Relaxed structures from a DFT study of interstitial O in amorphous In-Ga-Zn oxide (In:Ga:Zn = 1:3:2)

They can include metastable forms and reference structures, such as a clean host or a free molecule. Learned potentials proposed many of the starting structures, and made any amorphous part.

A periodic cell (Ga36In12O97Zn24, charge -2), relaxed in HSE06:
169
Lattice="12.8171 0 0 0 12.8171 0 0 0 12.8171" pbc="T T T"
O 12.789 0.495 0.006
Ga 3.285 10.264 0.043
O 4.985 9.529 0.246
O 2.94 12.063 0.346
O 12.588 10.858 0.406
O 11.422 6.294 0.546
Ga 12.803 5.129 0.615
Ga 2.866 5.101 0.736
O 6.28 7.051 0.774
Zn 4.448 7.654 0.809
Ga 9.759 0.621 0.912
O 12.596 3.275 0.956
Ga 9.221 9.137 0.989
O 5.966 12.209 1.01
Ga 4.328 2.718 1.218
In 0.354 9.054 1.224
Zn 6.29 10.306 1.498
O 8.282 1.342 1.621
O 8.896 7.401 1.611
O 2.46 9.524 1.552
Zn 7.726 3.372 1.664
O 1.39 5.42 1.733
Ga 12.529 12.219 1.694
O 4.266 4.509 1.765
O 11.002 9.109 1.883
Ga 6.63 0.721 2.042
Zn 2.691 0.1 2.053
O 8.149 10.176 2.119
O 6.011 2.481 2.299
Ga 7.244 7.043 2.32
O 10.803 12.708 2.266
In 10.803 6.958 2.414
O 3.416 1.779 2.501
O 3.868 7.008 2.543
O 0.76 0.68 2.576
Ga 0.114 2.409 2.565
O 0.49 7.792 2.814
O 8.854 4.311 2.928
O 11.649 5.142 2.984
O 6.533 5.48 3.066
O 5.043 10.413 3.053
Ga 3.224 10.15 3.182
O 0.059 11.022 3.195
O 11.193 2.284 3.274
Ga 2.259 7.441 3.316
Ga 4.633 5.477 3.419
Ga 10.492 3.937 3.622
Zn 0.635 5.193 3.642
O 2.703 11.827 3.654
O 6.12 0.381 3.78
O 7.224 8.164 3.801
O 0.984 3.293 3.871
Ga 8.229 9.71 3.903
Ga 10.838 0.607 4.014
In 11.481 9.639 3.957
Ga 5.713 2.191 4.329
Ga 7.672 4.721 4.325
O 10.499 7.759 4.265
In 2.769 2.495 4.4
O 2.274 5.937 4.399
O 2.653 8.909 4.356
Ga 5.635 11.527 4.385
O 4.471 3.685 4.499
Ga 0.974 12.177 4.494
O 9.732 10.507 4.643
O 7.263 3.016 4.94
O 7.222 10.833 4.976
O 9.392 0.702 5.112
O 4.917 6.246 5.131
O 12.173 0.136 5.157
O 1.933 0.912 5.36
O 10.126 4.048 5.404
Zn 6.485 7.364 5.424
O 12.797 5.75 5.703
O 7.785 5.871 5.687
Zn 11.578 7.333 5.75
O 12.388 9.152 5.819
O 4.796 1.403 5.898
Zn 1.583 9.245 5.929
O 4.719 11.212 5.929
O 1.407 11.184 6.108
In 8.822 11.777 6.121
In 8.925 2.449 6.191
Ga 1.756 6.006 6.164
In 3.185 12.451 6.375
In 4.661 4.9 6.605
Zn 12.631 1.113 6.829
O 2.575 4.459 6.834
In 11.607 4.527 6.882
O 2.107 7.608 6.959
O 6.518 8.39 7.028
Zn 5.969 10.188 6.959
Zn 8.846 5.719 7.21
O 7.673 1.143 7.278
Ga 5.895 1.78 7.32
O 11.275 2.481 7.341
Zn 12.238 10.549 7.262
O 10.703 6.52 7.369
O 5.851 3.606 7.607
O 10.266 11.177 7.64
O 7.513 11.174 7.656
O 9.001 3.726 7.886
O 1.325 1.803 7.997
O 4.591 6.39 8.217
Ga 1.719 3.576 8.279
O 12.539 12.479 8.28
O 0.183 4.585 8.434
Ga 3.222 7.734 8.425
O 3.037 12.336 8.419
O 3.822 9.45 8.617
Ga 11.174 7.822 8.713
O 12.516 9.064 8.662
Ga 8.545 10.149 8.753
Ga 10.236 2.726 8.895
O 7.859 5.923 8.889
In 6.406 7.472 8.857
Ga 1.382 0.191 9.045
O 5.657 1.069 8.989
Zn 7.081 4.078 9.051
O 9.579 8.662 9.068
Ga 10.808 12.173 9.154
In 7.73 0.593 9.397
O 9.924 0.988 9.358
Zn 4.049 0.567 9.749
O 2.81 3.834 9.741
O 2.509 6.817 9.841
O 7.166 9.269 9.799
Ga 3.239 10.594 9.924
Zn 4.055 5.461 10.03
O 8.918 11.519 9.988
Zn 9.489 5.696 10.092
O 11.284 6.615 10.117
O 7.742 2.583 10.245
O 10.423 3.932 10.308
Zn 12.434 4.824 10.287
Zn 0.305 9.865 10.321
O 1.522 11.419 10.251
O 11.619 11.212 10.516
O 2.318 1.106 10.613
O 5.686 4.562 10.673
O 5.631 7.273 10.792
Zn 8.726 8.445 10.901
O 4.459 11.753 10.88
O 0.224 2.913 10.997
Ga 2.09 2.902 11.151
O 2.821 9.4 11.332
O 7.045 12.769 11.372
Zn 6.23 2.884 11.499
O 8.662 6.648 11.515
Ga 1.788 7.183 11.465
Zn 6.024 9.029 11.472
Zn 9.082 3.118 11.62
Ga 8.178 11.389 11.687
O 0.739 5.553 11.753
In 6.797 5.888 11.944
Zn 11.405 7.45 11.861
O 0.397 8.406 11.915
Zn 1.518 12.563 11.911
O 10.275 9.121 12.161
Ga 11.076 10.821 12.165
Ga 5.346 12.73 12.18
Ga 12.145 2.131 12.364
O 7.752 9.751 12.39
O 5.072 1.74 12.536
O 10.321 1.944 12.569
O 3.179 6.614 12.566
O 2.873 3.397 12.738
O 7.606 3.955 12.665
O 9.651 11.867 12.742
